Computed properties of PtAgF6 (R-3)

The starting structure is a guess, made by putting other elements into another crystal's structure, and relaxing or resizing it with learned potentials.

Method
The geometry is from r2SCAN (VASP, 520 eV cutoff) under symmetry constraints. Values from PBEsol (GPAW) and the machine-learned potential PET-MAD-S 1.6 follow a separate relaxation.

Computing times, on virtual CPUs of a shared AMD EPYC server
Method | k-points | One run
r2SCAN (VASP) | 9×9×9 | not given
r2SCAN (GPAW) | 9×9×9 | 10 min on 8 CPUs
PBEsol (GPAW) | 9×9×9 | 3.4 min on 8 CPUs
MVS (VASP) | 9×9×9 | not given
PET-MAD-S 1.6 | n/a | under 1 s on 1 CPU
One run is the wall time to compute the 8-atom cell from scratch, at fixed geometry with those k-points, plus any analysis of its bands, orbitals and charges, which differs between methods.

The density of states is a broadened average over interpolated bands, and can be 20% or more from the value at the Fermi level itself.

Structure
The crystal is trigonal (R-3). Its primitive cell in extended XYZ format, in Å:
8
Lattice="2.5327 1.4623 4.8947 -2.5327 1.4623 4.8947 0 -2.9245 4.8947" pbc="T T T"
F 1.565 0.11 8.475
F -1.565 -0.11 6.21
F -0.687 -1.411 8.475
F 0.687 1.411 6.21
F -0.878 1.3 8.475
F 0.878 -1.3 6.21
Ag 0 0 0
Pt 0 0 7.342

Stability
At 0 K, PET-MAD-S 1.6 finds a vibration that is very soft or unstable.

Properties
Property | r2SCAN | PBEsol | PET-MAD-S 1.6
Formation energy (eV/atom) | −1.445 | −1.263 | −1.467
Volume per atom (Å³) | 13.60 | 13.75 | 13.68
Bulk modulus (GPa) | n/a | n/a | 33
Density of states at E_F (states/eV per atom) | 1.02 | 0.98 | n/a

It has no band gap in r2SCAN, and the states at the Fermi level are mainly Ag d, F p and Pt d. Local-orbital LDA in the program SIESTA disagrees on the volume per atom, giving 12.39 Å³. The hybrid HSE06 in the program VASP has no result, as it failed a test of convergence.